Relaxed crystal structures

K2CdTe (Fm-3m), relaxed in r2SCAN+rVV10:
{"group": "Fm-3m", "cell": {"a": 8.26}, "sites": [["K", "8c", 0.25, 0.25, 0.25], ["Cd", "4b", 0.5, 0.5, 0.5], ["Te", "4a", 0, 0, 0]]}

K12Hg2AsTe5 (R-3m), relaxed in r2SCAN+rVV10:
{"group": "R-3m", "cell": {"a": 5.751, "c": 168.861}, "sites": [["Hg", "3a", 0, 0, 0], ["Hg", "3b", 0, 0, 0.5], ["Hg", "6c", 0, 0, 0.4163], ["As", "6c", 0, 0, 0.0147], ["Te", "6c", 0, 0, 0.3745], ["Te", "6c", 0, 0, 0.7356], ["Te", "6c", 0, 0, 0.097], ["Te", "6c", 0, 0, 0.4582], ["Te", "6c", 0, 0, 0.8193], ["K", "6c", 0, 0, 0.6757], ["K", "6c", 0, 0, 0.3538], ["K", "6c", 0, 0, 0.0341], ["K", "6c", 0, 0, 0.7148], ["K", "6c", 0, 0, 0.3953], ["K", "6c", 0, 0, 0.0759], ["K", "6c", 0, 0, 0.7567], ["K", "6c", 0, 0, 0.4374], ["K", "6c", 0, 0, 0.1179], ["K", "6c", 0, 0, 0.7984], ["K", "6c", 0, 0, 0.4789], ["K", "6c", 0, 0, 0.1596]]}

K12Hg2BiTe5 (R-3m), relaxed in r2SCAN+rVV10:
{"group": "R-3m", "cell": {"a": 5.811, "c": 170.843}, "sites": [["Hg", "3a", 0, 0, 0], ["Hg", "3b", 0, 0, 0.5], ["Hg", "6c", 0, 0, 0.4179], ["Bi", "6c", 0, 0, 0.016], ["Te", "6c", 0, 0, 0.3768], ["Te", "6c", 0, 0, 0.7374], ["Te", "6c", 0, 0, 0.0983], ["Te", "6c", 0, 0, 0.4589], ["Te", "6c", 0, 0, 0.8195], ["K", "6c", 0, 0, 0.675], ["K", "6c", 0, 0, 0.3561], ["K", "6c", 0, 0, 0.0368], ["K", "6c", 0, 0, 0.7168], ["K", "6c", 0, 0, 0.3972], ["K", "6c", 0, 0, 0.0775], ["K", "6c", 0, 0, 0.7582], ["K", "6c", 0, 0, 0.4385], ["K", "6c", 0, 0, 0.1189], ["K", "6c", 0, 0, 0.799], ["K", "6c", 0, 0, 0.4794], ["K", "6c", 0, 0, 0.1596]]}

K12Hg2BiTe5 (R3m), relaxed in r2SCAN+rVV10:
{"group": "R3m", "cell": {"a": 5.81, "c": 170.594}, "sites": [["Hg", "3a", 0, 0, 0], ["Hg", "3a", 0, 0, 0.6948], ["Hg", "3a", 0, 0, 0.1391], ["Hg", "3a", 0, 0, 0.5819], ["Bi", "3a", 0, 0, 0.0161], ["Bi", "3a", 0, 0, 0.9839], ["Te", "3a", 0, 0, 0.3771], ["Te", "3a", 0, 0, 0.7375], ["Te", "3a", 0, 0, 0.098], ["Te", "3a", 0, 0, 0.4587], ["Te", "3a", 0, 0, 0.8196], ["Te", "3a", 0, 0, 0.1803], ["Te", "3a", 0, 0, 0.5408], ["Te", "3a", 0, 0, 0.9015], ["Te", "3a", 0, 0, 0.2624], ["Te", "3a", 0, 0, 0.6231], ["K", "3a", 0, 0, 0.6744], ["K", "3a", 0, 0, 0.3565], ["K", "3a", 0, 0, 0.0372], ["K", "3a", 0, 0, 0.7168], ["K", "3a", 0, 0, 0.3975], ["K", "3a", 0, 0, 0.0774], ["K", "3a", 0, 0, 0.758], ["K", "3a", 0, 0, 0.438], ["K", "3a", 0, 0, 0.1184], ["K", "3a", 0, 0, 0.7987], ["K", "3a", 0, 0, 0.4795], ["K", "3a", 0, 0, 0.1597], ["K", "3a", 0, 0, 0.8402], ["K", "3a", 0, 0, 0.5202], ["K", "3a", 0, 0, 0.2008], ["K", "3a", 0, 0, 0.8808], ["K", "3a", 0, 0, 0.5612], ["K", "3a", 0, 0, 0.2415], ["K", "3a", 0, 0, 0.9223], ["K", "3a", 0, 0, 0.6025], ["K", "3a", 0, 0, 0.283], ["K", "3a", 0, 0, 0.963], ["K", "3a", 0, 0, 0.6437], ["K", "3a", 0, 0, 0.3248]]}

K24Hg4BiAsTe10 (R3m), relaxed in r2SCAN+rVV10:
{"group": "R3m", "cell": {"a": 5.782, "c": 169.844}, "sites": [["Hg", "3a", 0, 0, 0], ["Hg", "3a", 0, 0, 0.4186], ["Hg", "3a", 0, 0, 0.5015], ["Hg", "3a", 0, 0, 0.5844], ["Bi", "3a", 0, 0, 0.0161], ["As", "3a", 0, 0, 0.9854], ["Te", "3a", 0, 0, 0.3772], ["Te", "3a", 0, 0, 0.738], ["Te", "3a", 0, 0, 0.0992], ["Te", "3a", 0, 0, 0.4601], ["Te", "3a", 0, 0, 0.8209], ["Te", "3a", 0, 0, 0.1821], ["Te", "3a", 0, 0, 0.543], ["Te", "3a", 0, 0, 0.9038], ["Te", "3a", 0, 0, 0.265], ["Te", "3a", 0, 0, 0.6259], ["K", "3a", 0, 0, 0.6755], ["K", "3a", 0, 0, 0.3564], ["K", "3a", 0, 0, 0.037], ["K", "3a", 0, 0, 0.7173], ["K", "3a", 0, 0, 0.3978], ["K", "3a", 0, 0, 0.0782], ["K", "3a", 0, 0, 0.759], ["K", "3a", 0, 0, 0.4395], ["K", "3a", 0, 0, 0.1199], ["K", "3a", 0, 0, 0.8002], ["K", "3a", 0, 0, 0.4807], ["K", "3a", 0, 0, 0.1611], ["K", "3a", 0, 0, 0.8419], ["K", "3a", 0, 0, 0.5224], ["K", "3a", 0, 0, 0.2028], ["K", "3a", 0, 0, 0.8831], ["K", "3a", 0, 0, 0.5636], ["K", "3a", 0, 0, 0.2441], ["K", "3a", 0, 0, 0.9248], ["K", "3a", 0, 0, 0.6053], ["K", "3a", 0, 0, 0.2858], ["K", "3a", 0, 0, 0.9661], ["K", "3a", 0, 0, 0.6465], ["K", "3a", 0, 0, 0.3248]]}

K12Hg2BiTe5 (R-3m), relaxed in r2SCAN+rVV10:
{"group": "R-3m", "cell": {"a": 5.768, "c": 178.684}, "sites": [["Hg", "6c", 0, 0, 0.0075], ["Hg", "6c", 0, 0, 0.3388], ["Bi", "6c", 0, 0, 0.0228], ["Te", "6c", 0, 0, 0.3824], ["Te", "6c", 0, 0, 0.7419], ["Te", "6c", 0, 0, 0.1013], ["Te", "6c", 0, 0, 0.4608], ["Te", "6c", 0, 0, 0.8203], ["K", "6c", 0, 0, 0.6814], ["K", "6c", 0, 0, 0.3625], ["K", "6c", 0, 0, 0.0427], ["K", "6c", 0, 0, 0.7222], ["K", "6c", 0, 0, 0.4021], ["K", "6c", 0, 0, 0.0817], ["K", "6c", 0, 0, 0.7615], ["K", "6c", 0, 0, 0.4411], ["K", "6c", 0, 0, 0.121], ["K", "6c", 0, 0, 0.8006], ["K", "6c", 0, 0, 0.4805], ["K", "6c", 0, 0, 0.1601]]}

K12Hg2AsTe5 (R-3m), relaxed in r2SCAN+rVV10:
{"group": "R-3m", "cell": {"a": 5.71, "c": 176.863}, "sites": [["Hg", "6c", 0, 0, 0.0076], ["Hg", "6c", 0, 0, 0.3382], ["As", "6c", 0, 0, 0.0216], ["Te", "6c", 0, 0, 0.3802], ["Te", "6c", 0, 0, 0.7401], ["Te", "6c", 0, 0, 0.1001], ["Te", "6c", 0, 0, 0.4601], ["Te", "6c", 0, 0, 0.82], ["K", "6c", 0, 0, 0.682], ["K", "6c", 0, 0, 0.3602], ["K", "6c", 0, 0, 0.0402], ["K", "6c", 0, 0, 0.7202], ["K", "6c", 0, 0, 0.4001], ["K", "6c", 0, 0, 0.0802], ["K", "6c", 0, 0, 0.76], ["K", "6c", 0, 0, 0.4401], ["K", "6c", 0, 0, 0.12], ["K", "6c", 0, 0, 0.8001], ["K", "6c", 0, 0, 0.48], ["K", "6c", 0, 0, 0.1601]]}
